Relaxed structures from a DFT study of interstitial F at the threading edge (a-type) dislocation in GaN (P63mc)

They can include metastable forms and reference structures, such as a clean host or a free molecule. Learned potentials proposed many of the starting structures, and made any amorphous part.

The defect in the perfect supercell (FGa336N336, charge -1), relaxed in r2SCAN:
673
Lattice="17.5099 -19.2996 0 20.6935 19.2996 0 0 0 10.3674" pbc="T T T"
F 15.92 -16.544 0.761
N 19.11 -14.702 1.934
N 22.295 -14.704 1.946
N 11.14 -11.943 1.946
N 14.318 -11.919 1.946
N 17.522 -11.919 1.946
N 20.701 -11.943 1.946
N 23.883 -11.947 1.948
N 9.55 -9.189 1.949
N 12.729 -9.179 1.948
N 19.112 -9.178 1.948
N 22.291 -9.188 1.949
N 25.473 -9.191 1.95
N 7.961 -6.434 1.95
N 11.142 -6.429 1.95
N 30.244 -6.441 1.95
N 31.831 -3.691 1.948
N 1.614 -0.944 1.946
N 33.409 -0.944 1.946
N 36.613 -0.928 1.933
N 3.216 1.831 1.946
N 6.385 1.837 1.948
N 25.464 1.837 1.95
N 28.639 1.837 1.948
N 31.808 1.83 1.946
N 7.967 4.595 1.949
N 27.057 4.594 1.949
N 30.239 4.595 1.946
N 33.423 4.597 1.933
N 25.469 7.35 1.95
N 28.651 7.352 1.948
N 17.512 10.105 1.95
N 20.695 10.105 1.95
N 23.879 10.105 1.95
N 27.062 10.107 1.949
N 15.919 12.859 1.949
N 19.103 12.86 1.948
N 22.288 12.86 1.949
N 25.473 12.86 1.949
N 17.509 15.614 1.946
N 20.698 15.614 1.946
N 23.886 15.609 1.948
N 17.609 -17.519 2.008
N 15.92 -14.594 2.007
N 15.92 -9.18 1.95
N 14.328 -6.428 1.95
N 17.514 -6.428 1.95
N 20.699 -6.428 1.95
N 23.88 -6.433 1.95
N 27.062 -6.436 1.95
N 6.373 -3.68 1.95
N 9.554 -3.676 1.95
N 12.737 -3.675 1.951
N 15.921 -3.674 1.951
N 19.105 -3.674 1.951
N 22.288 -3.675 1.951
N 25.469 -3.678 1.951
N 28.651 -3.681 1.95
N 4.787 -0.926 1.95
N 7.966 -0.921 1.95
N 11.147 -0.919 1.951
N 14.33 -0.919 1.951
N 17.512 -0.918 1.951
N 20.695 -0.919 1.951
N 23.877 -0.92 1.951
N 27.057 -0.922 1.95
N 30.237 -0.926 1.95
N 9.56 1.838 1.95
N 12.74 1.838 1.951
N 15.921 1.838 1.951
N 19.103 1.838 1.951
N 22.284 1.837 1.951
N 34.925 1.781 2.007
N 11.148 4.594 1.951
N 14.33 4.594 1.951
N 17.512 4.594 1.951
N 20.694 4.594 1.951
N 23.876 4.594 1.95
N 12.738 7.35 1.951
N 15.92 7.349 1.951
N 19.103 7.349 1.951
N 22.286 7.35 1.95
N 9.555 7.351 1.95
N 11.145 10.106 1.95
N 14.328 10.105 1.95
Ga 14.34 -15.632 2.565
Ga 17.5 -15.632 2.565
Ga 20.693 -15.629 2.575
Ga 12.742 -12.868 2.575
Ga 19.098 -12.868 2.575
Ga 22.286 -12.868 2.584
Ga 15.92 -12.812 2.613
Ga 11.144 -10.11 2.586
Ga 14.322 -10.097 2.587
Ga 17.518 -10.097 2.587
Ga 20.696 -10.109 2.587
Ga 23.879 -10.111 2.588
Ga 27.062 -10.112 2.589
Ga 9.553 -7.353 2.588
Ga 22.288 -7.352 2.589
Ga 25.47 -7.354 2.589
Ga 28.653 -7.356 2.589
Ga 12.734 -7.348 2.589
Ga 15.92 -7.349 2.589
Ga 19.106 -7.348 2.589
Ga 4.781 -4.602 2.588
Ga 7.962 -4.597 2.589
Ga 11.144 -4.594 2.589
Ga 14.328 -4.594 2.59
Ga 17.512 -4.594 2.59
Ga 20.697 -4.594 2.59
Ga 23.879 -4.596 2.589
Ga 27.061 -4.598 2.589
Ga 30.243 -4.602 2.588
Ga 3.194 -1.852 2.587
Ga 31.829 -1.852 2.587
Ga 6.373 -1.841 2.589
Ga 9.554 -1.839 2.589
Ga 12.737 -1.838 2.59
Ga 15.92 -1.838 2.59
Ga 19.104 -1.838 2.59
Ga 22.287 -1.838 2.59
Ga 25.469 -1.84 2.589
Ga 28.651 -1.842 2.589
Ga 35.019 -1.835 2.575
Ga 1.642 0.889 2.613
Ga 4.792 0.916 2.587
Ga 7.967 0.918 2.589
Ga 11.147 0.918 2.59
Ga 14.329 0.918 2.59
Ga 17.512 0.918 2.59
Ga 20.695 0.918 2.59
Ga 23.877 0.918 2.59
Ga 27.057 0.917 2.589
Ga 30.231 0.916 2.587
Ga 33.381 0.889 2.613
Ga 36.614 0.931 2.565
Ga 6.37 3.675 2.587
Ga 9.554 3.675 2.589
Ga 12.737 3.675 2.59
Ga 15.92 3.675 2.59
Ga 19.104 3.675 2.59
Ga 22.287 3.675 2.59
Ga 25.47 3.675 2.588
Ga 28.653 3.675 2.586
Ga 31.841 3.67 2.575
Ga 7.961 6.432 2.588
Ga 11.145 6.432 2.589
Ga 14.329 6.432 2.59
Ga 17.512 6.432 2.59
Ga 20.695 6.432 2.589
Ga 23.879 6.432 2.589
Ga 27.063 6.432 2.587
Ga 30.248 6.431 2.584
Ga 12.736 9.188 2.589
Ga 15.92 9.189 2.589
Ga 19.104 9.189 2.589
Ga 22.287 9.189 2.588
Ga 25.471 9.188 2.588
Ga 28.655 9.188 2.587
Ga 14.328 11.944 2.588
Ga 17.512 11.946 2.587
Ga 20.695 11.946 2.587
Ga 23.88 11.944 2.588
Ga 27.064 11.944 2.588
Ga 15.92 14.702 2.586
Ga 19.104 14.704 2.584
Ga 22.288 14.702 2.586
Ga 20.698 17.465 2.575
N 14.323 -15.622 4.529
N 17.517 -15.622 4.53
N 20.704 -15.628 4.53
N 12.735 -12.859 4.529
N 19.105 -12.859 4.529
N 22.29 -12.866 4.538
N 11.143 -10.106 4.54
N 14.326 -10.098 4.541
N 17.515 -10.098 4.541
N 20.698 -10.105 4.54
N 23.881 -10.109 4.541
N 27.063 -10.111 4.542
N 9.553 -7.352 4.542
N 22.288 -7.351 4.542
N 25.47 -7.354 4.542
N 28.653 -7.356 4.542
N 12.735 -7.347 4.542
N 15.921 -7.347 4.542
N 19.106 -7.347 4.542
N 4.782 -4.601 4.542
N 7.963 -4.597 4.542
N 11.146 -4.594 4.543
N 14.329 -4.593 4.543
N 17.513 -4.592 4.543
N 20.696 -4.593 4.543
N 23.878 -4.596 4.543
N 27.06 -4.598 4.542
N 30.242 -4.602 4.542
N 3.194 -1.848 4.541
N 6.375 -1.842 4.542
N 9.556 -1.839 4.543
N 12.738 -1.838 4.543
N 15.921 -1.837 4.543
N 19.104 -1.837 4.543
N 22.286 -1.838 4.543
N 25.468 -1.84 4.543
N 28.649 -1.843 4.542
N 31.829 -1.849 4.541
N 35.015 -1.846 4.529
N 4.79 0.915 4.541
N 7.968 0.917 4.542
N 11.148 0.918 4.543
N 14.33 0.919 4.543
N 17.512 0.919 4.543
N 20.694 0.918 4.543
N 23.876 0.918 4.543
N 27.056 0.916 4.542
N 30.234 0.914 4.541
N 36.614 0.912 4.529
N 6.375 3.674 4.54
N 9.556 3.675 4.542
N 12.738 3.675 4.543
N 15.921 3.675 4.543
N 19.103 3.675 4.543
N 22.285 3.675 4.543
N 25.468 3.675 4.542
N 28.649 3.674 4.54
N 31.83 3.671 4.529
N 7.963 6.432 4.541
N 11.146 6.432 4.542
N 14.329 6.431 4.543
N 17.512 6.431 4.543
N 20.695 6.431 4.543
N 23.878 6.431 4.542
N 27.061 6.432 4.541
N 30.244 6.433 4.537
N 12.736 9.187 4.542
N 15.92 9.187 4.542
N 19.103 9.187 4.542
N 22.287 9.187 4.542
N 25.471 9.188 4.541
N 28.654 9.189 4.54
N 14.327 11.943 4.542
N 17.511 11.943 4.541
N 20.696 11.943 4.541
N 23.88 11.943 4.541
N 27.064 11.944 4.542
N 15.917 14.698 4.54
N 19.104 14.699 4.537
N 22.29 14.698 4.54
N 20.702 17.454 4.529
N 15.92 -12.836 4.562
N 1.621 0.902 4.562
N 33.403 0.901 4.562
Ga 17.518 -17.467 5.154
Ga 15.92 -14.699 5.154
Ga 19.107 -14.704 5.158
Ga 22.286 -14.707 5.174
Ga 11.146 -11.949 5.174
Ga 14.324 -11.941 5.185
Ga 17.517 -11.941 5.185
Ga 20.694 -11.949 5.174
Ga 23.878 -11.949 5.178
Ga 9.553 -9.192 5.179
Ga 12.735 -9.188 5.18
Ga 15.92 -9.189 5.18
Ga 19.105 -9.188 5.18
Ga 22.287 -9.191 5.179
Ga 25.47 -9.192 5.18
Ga 7.961 -6.435 5.18
Ga 11.144 -6.433 5.181
Ga 14.328 -6.433 5.181
Ga 17.512 -6.433 5.181
Ga 20.697 -6.433 5.181
Ga 23.879 -6.434 5.181
Ga 27.062 -6.435 5.181
Ga 30.245 -6.437 5.181
Ga 6.37 -3.678 5.181
Ga 9.553 -3.677 5.181
Ga 12.737 -3.676 5.181
Ga 15.92 -3.676 5.182
Ga 19.104 -3.676 5.182
Ga 22.288 -3.676 5.182
Ga 25.471 -3.677 5.181
Ga 28.654 -3.679 5.181
Ga 31.836 -3.681 5.18
Ga 1.598 -0.929 5.185
Ga 4.779 -0.921 5.18
Ga 7.962 -0.92 5.181
Ga 11.145 -0.92 5.181
Ga 14.329 -0.92 5.182
Ga 17.512 -0.92 5.182
Ga 20.695 -0.92 5.182
Ga 23.879 -0.92 5.181
Ga 27.062 -0.921 5.181
Ga 30.245 -0.922 5.18
Ga 33.426 -0.929 5.185
Ga 36.614 -0.924 5.158
Ga 3.195 1.837 5.185
Ga 6.373 1.836 5.18
Ga 9.555 1.837 5.181
Ga 12.738 1.837 5.182
Ga 15.92 1.837 5.182
Ga 19.104 1.837 5.182
Ga 22.287 1.837 5.182
Ga 25.469 1.837 5.181
Ga 28.651 1.836 5.18
Ga 31.829 1.837 5.185
Ga 35.016 1.833 5.154
Ga 7.961 4.594 5.179
Ga 11.145 4.594 5.181
Ga 14.329 4.594 5.182
Ga 17.512 4.594 5.182
Ga 20.695 4.594 5.181
Ga 23.879 4.594 5.181
Ga 27.063 4.593 5.179
Ga 30.247 4.592 5.174
Ga 33.427 4.595 5.158
Ga 28.656 7.35 5.178
Ga 9.552 7.35 5.18
Ga 12.736 7.351 5.181
Ga 15.92 7.351 5.181
Ga 19.104 7.351 5.181
Ga 22.287 7.351 5.181
Ga 25.472 7.35 5.18
Ga 11.144 10.107 5.181
Ga 14.328 10.107 5.181
Ga 17.512 10.108 5.18
Ga 20.696 10.108 5.18
Ga 23.88 10.107 5.18
Ga 27.064 10.107 5.18
Ga 15.92 12.864 5.179
Ga 19.104 12.866 5.178
Ga 22.288 12.864 5.179
Ga 25.472 12.863 5.18
Ga 17.511 15.623 5.174
Ga 20.696 15.623 5.174
Ga 23.881 15.619 5.18
N 17.517 -17.466 7.105
N 15.92 -14.7 7.105
N 19.126 -14.693 7.102
N 22.296 -14.703 7.128
N 11.138 -11.942 7.127
N 14.323 -11.942 7.135
N 17.517 -11.942 7.135
N 20.702 -11.942 7.128
N 23.884 -11.946 7.132
N 9.55 -9.188 7.132
N 12.735 -9.187 7.133
N 15.92 -9.188 7.133
N 19.106 -9.186 7.133
N 22.291 -9.188 7.132
N 25.473 -9.191 7.133
N 7.961 -6.434 7.133
N 11.144 -6.432 7.134
N 14.329 -6.431 7.134
N 17.513 -6.431 7.134
N 20.697 -6.431 7.134
N 23.88 -6.433 7.134
N 27.063 -6.435 7.134
N 30.245 -6.438 7.134
N 6.371 -3.678 7.134
N 9.554 -3.676 7.134
N 12.737 -3.675 7.135
N 15.921 -3.675 7.135
N 19.104 -3.675 7.135
N 22.288 -3.676 7.135
N 25.47 -3.677 7.134
N 28.653 -3.679 7.134
N 31.835 -3.682 7.133
N 1.596 -0.928 7.135
N 4.78 -0.922 7.133
N 7.964 -0.92 7.134
N 11.146 -0.92 7.135
N 14.329 -0.919 7.135
N 17.512 -0.919 7.135
N 20.695 -0.919 7.135
N 23.878 -0.92 7.135
N 27.06 -0.921 7.134
N 30.243 -0.922 7.133
N 33.427 -0.929 7.135
N 36.614 -0.946 7.102
N 3.194 1.838 7.135
N 6.375 1.837 7.133
N 9.557 1.837 7.134
N 12.739 1.837 7.135
N 15.921 1.837 7.135
N 19.103 1.837 7.135
N 22.285 1.837 7.135
N 25.467 1.837 7.134
N 28.649 1.836 7.133
N 31.83 1.838 7.135
N 35.017 1.834 7.105
N 7.966 4.595 7.133
N 11.148 4.594 7.134
N 14.33 4.594 7.135
N 17.512 4.593 7.135
N 20.694 4.593 7.135
N 23.876 4.594 7.134
N 27.058 4.594 7.132
N 30.237 4.596 7.127
N 33.408 4.606 7.101
N 12.737 7.35 7.134
N 15.92 7.349 7.135
N 19.103 7.349 7.134
N 22.286 7.35 7.134
N 9.555 7.351 7.134
N 25.469 7.35 7.133
N 28.65 7.353 7.131
N 11.145 10.107 7.134
N 14.328 10.105 7.134
N 17.512 10.105 7.133
N 20.695 10.105 7.133
N 23.879 10.106 7.133
N 27.061 10.108 7.133
N 15.918 12.86 7.132
N 19.104 12.86 7.131
N 22.288 12.86 7.132
N 25.472 12.863 7.133
N 17.509 15.613 7.127
N 20.698 15.613 7.127
N 23.882 15.618 7.133
Ga 14.315 -15.618 7.735
Ga 17.525 -15.617 7.735
Ga 36.614 0.903 7.735
Ga 20.697 -15.622 7.767
Ga 12.733 -12.868 7.766
Ga 15.92 -12.875 7.767
Ga 19.107 -12.868 7.766
Ga 22.288 -12.867 7.768
Ga 11.144 -10.11 7.77
Ga 14.328 -10.111 7.774
Ga 17.513 -10.111 7.774
Ga 20.697 -10.11 7.77
Ga 23.879 -10.11 7.771
Ga 27.062 -10.111 7.772
Ga 9.553 -7.353 7.772
Ga 12.736 -7.353 7.772
Ga 15.92 -7.354 7.773
Ga 19.104 -7.353 7.773
Ga 22.288 -7.353 7.772
Ga 25.471 -7.354 7.773
Ga 28.654 -7.354 7.773
Ga 4.778 -4.597 7.772
Ga 7.961 -4.596 7.773
Ga 11.145 -4.596 7.773
Ga 14.328 -4.596 7.773
Ga 17.512 -4.596 7.773
Ga 20.696 -4.595 7.773
Ga 23.879 -4.596 7.773
Ga 27.063 -4.597 7.773
Ga 30.246 -4.597 7.772
Ga 3.185 -1.84 7.774
Ga 6.369 -1.839 7.772
Ga 9.553 -1.839 7.773
Ga 12.737 -1.839 7.774
Ga 15.92 -1.839 7.774
Ga 19.104 -1.839 7.774
Ga 22.287 -1.839 7.774
Ga 25.471 -1.839 7.773
Ga 28.655 -1.839 7.772
Ga 31.839 -1.84 7.774
Ga 35.024 -1.843 7.766
Ga 1.587 0.921 7.767
Ga 4.777 0.918 7.774
Ga 7.962 0.918 7.773
Ga 11.145 0.918 7.773
Ga 14.329 0.918 7.774
Ga 17.512 0.918 7.774
Ga 20.695 0.918 7.774
Ga 23.878 0.918 7.773
Ga 27.062 0.918 7.772
Ga 30.247 0.918 7.774
Ga 33.436 0.921 7.767
Ga 6.37 3.675 7.77
Ga 9.554 3.675 7.772
Ga 12.737 3.675 7.773
Ga 15.92 3.675 7.774
Ga 19.104 3.675 7.774
Ga 22.287 3.675 7.773
Ga 25.47 3.675 7.772
Ga 28.653 3.675 7.77
Ga 31.837 3.678 7.766
Ga 7.961 6.432 7.771
Ga 11.145 6.432 7.773
Ga 14.329 6.432 7.773
Ga 17.512 6.432 7.773
Ga 20.695 6.432 7.773
Ga 23.879 6.432 7.772
Ga 27.063 6.432 7.771
Ga 30.246 6.432 7.768
Ga 12.736 9.188 7.773
Ga 15.92 9.189 7.772
Ga 19.104 9.189 7.772
Ga 22.288 9.189 7.772
Ga 25.471 9.188 7.772
Ga 28.655 9.189 7.771
Ga 14.328 11.945 7.772
Ga 17.512 11.945 7.771
Ga 20.696 11.945 7.771
Ga 23.88 11.945 7.772
Ga 27.063 11.945 7.772
Ga 15.92 14.701 7.77
Ga 19.104 14.702 7.768
Ga 22.288 14.701 7.77
Ga 20.694 17.457 7.766
N 14.257 -15.584 9.648
N 17.584 -15.583 9.648
N 36.614 0.834 9.648
N 20.721 -15.624 9.719
N 15.92 -12.856 9.716
N 22.294 -12.864 9.721
N 12.723 -12.847 9.718
N 19.117 -12.846 9.719
N 11.14 -10.101 9.723
N 14.327 -10.101 9.725
N 17.514 -10.101 9.725
N 20.701 -10.101 9.723
N 23.882 -10.108 9.725
N 27.064 -10.111 9.726
N 25.471 -7.353 9.726
N 28.653 -7.356 9.726
N 9.552 -7.35 9.725
N 12.736 -7.348 9.725
N 15.921 -7.347 9.726
N 19.105 -7.347 9.725
N 22.289 -7.349 9.725
N 4.781 -4.6 9.725
N 7.963 -4.596 9.726
N 11.146 -4.594 9.726
N 14.329 -4.593 9.726
N 17.512 -4.593 9.726
N 20.696 -4.593 9.726
N 23.879 -4.595 9.726
N 27.06 -4.598 9.726
N 30.242 -4.601 9.725
N 35.01 -1.862 9.718
N 3.193 -1.846 9.725
N 6.374 -1.841 9.726
N 9.556 -1.839 9.726
N 12.738 -1.838 9.727
N 15.921 -1.837 9.727
N 19.104 -1.837 9.727
N 22.286 -1.838 9.727
N 25.468 -1.84 9.726
N 28.65 -1.842 9.726
N 31.831 -1.846 9.725
N 1.604 0.912 9.716
N 4.787 0.915 9.725
N 7.967 0.917 9.725
N 11.148 0.918 9.726
N 14.33 0.919 9.727
N 17.512 0.919 9.727
N 20.694 0.918 9.727
N 23.876 0.918 9.726
N 27.057 0.916 9.725
N 30.237 0.914 9.725
N 33.419 0.911 9.716
N 6.381 3.675 9.723
N 9.558 3.675 9.726
N 12.739 3.675 9.726
N 15.921 3.675 9.727
N 19.103 3.675 9.727
N 22.285 3.675 9.726
N 25.465 3.674 9.725
N 28.643 3.674 9.723
N 31.813 3.675 9.718
N 7.965 6.433 9.725
N 11.146 6.431 9.726
N 14.329 6.431 9.726
N 17.512 6.431 9.726
N 20.695 6.431 9.726
N 23.877 6.431 9.726
N 27.059 6.432 9.724
N 30.24 6.435 9.721
N 12.736 9.187 9.726
N 15.92 9.187 9.726
N 19.103 9.187 9.726
N 22.287 9.187 9.725
N 25.47 9.188 9.725
N 28.653 9.191 9.724
N 14.326 11.941 9.725
N 17.511 11.941 9.724
N 20.696 11.941 9.724
N 23.881 11.942 9.725
N 27.064 11.945 9.725
N 15.914 14.693 9.723
N 19.104 14.695 9.721
N 22.293 14.693 9.723
N 20.707 17.438 9.718
Ga 19.12 -14.696 10.34
Ga 36.614 -0.939 10.34
Ga 33.414 4.603 10.34
Ga 17.494 -17.453 10.359
Ga 15.92 -14.726 10.359
Ga 22.295 -14.705 10.361
Ga 14.331 -11.95 10.359
Ga 17.51 -11.95 10.36
Ga 11.14 -11.942 10.36
Ga 20.7 -11.942 10.361
Ga 23.88 -11.948 10.362
Ga 9.551 -9.189 10.363
Ga 12.736 -9.189 10.362
Ga 15.92 -9.191 10.364
Ga 19.105 -9.189 10.362
Ga 22.289 -9.188 10.363
Ga 25.471 -9.191 10.364
Ga 7.961 -6.434 10.364
Ga 11.144 -6.433 10.364
Ga 14.328 -6.433 10.364
Ga 17.512 -6.433 10.364
Ga 20.696 -6.433 10.364
Ga 23.88 -6.433 10.365
Ga 27.062 -6.435 10.364
Ga 30.245 -6.436 10.364
Ga 6.37 -3.678 10.364
Ga 9.553 -3.677 10.364
Ga 12.737 -3.677 10.365
Ga 15.92 -3.676 10.365
Ga 19.104 -3.676 10.365
Ga 22.288 -3.676 10.365
Ga 25.471 -3.677 10.365
Ga 28.654 -3.678 10.364
Ga 31.837 -3.68 10.362
Ga 1.594 -0.918 10.36
Ga 4.778 -0.921 10.364
Ga 7.962 -0.92 10.364
Ga 11.145 -0.92 10.365
Ga 14.329 -0.92 10.365
Ga 17.512 -0.92 10.365
Ga 20.695 -0.92 10.365
Ga 23.879 -0.92 10.365
Ga 27.062 -0.921 10.364
Ga 30.246 -0.921 10.364
Ga 33.43 -0.918 10.36
Ga 3.183 1.835 10.36
Ga 6.372 1.837 10.363
Ga 9.555 1.837 10.364
Ga 12.738 1.837 10.365
Ga 15.92 1.837 10.366
Ga 19.104 1.837 10.365
Ga 22.287 1.837 10.365
Ga 25.469 1.837 10.364
Ga 28.652 1.836 10.362
Ga 31.841 1.835 10.359
Ga 35.04 1.847 10.359
Ga 7.965 4.594 10.363
Ga 11.146 4.594 10.365
Ga 14.329 4.594 10.365
Ga 17.512 4.594 10.365
Ga 20.695 4.594 10.365
Ga 23.878 4.594 10.365
Ga 27.059 4.594 10.363
Ga 30.238 4.594 10.36
Ga 9.553 7.351 10.364
Ga 12.736 7.35 10.365
Ga 15.92 7.351 10.365
Ga 19.104 7.351 10.365
Ga 22.287 7.351 10.364
Ga 25.471 7.35 10.364
Ga 28.654 7.351 10.362
Ga 11.144 10.107 10.364
Ga 14.328 10.106 10.364
Ga 17.512 10.107 10.364
Ga 20.696 10.107 10.364
Ga 23.88 10.106 10.364
Ga 27.063 10.108 10.363
Ga 15.918 12.861 10.363
Ga 19.104 12.863 10.362
Ga 22.289 12.862 10.363
Ga 25.472 12.864 10.363
Ga 17.508 15.614 10.36
Ga 20.699 15.614 10.36
Ga 23.88 15.62 10.362
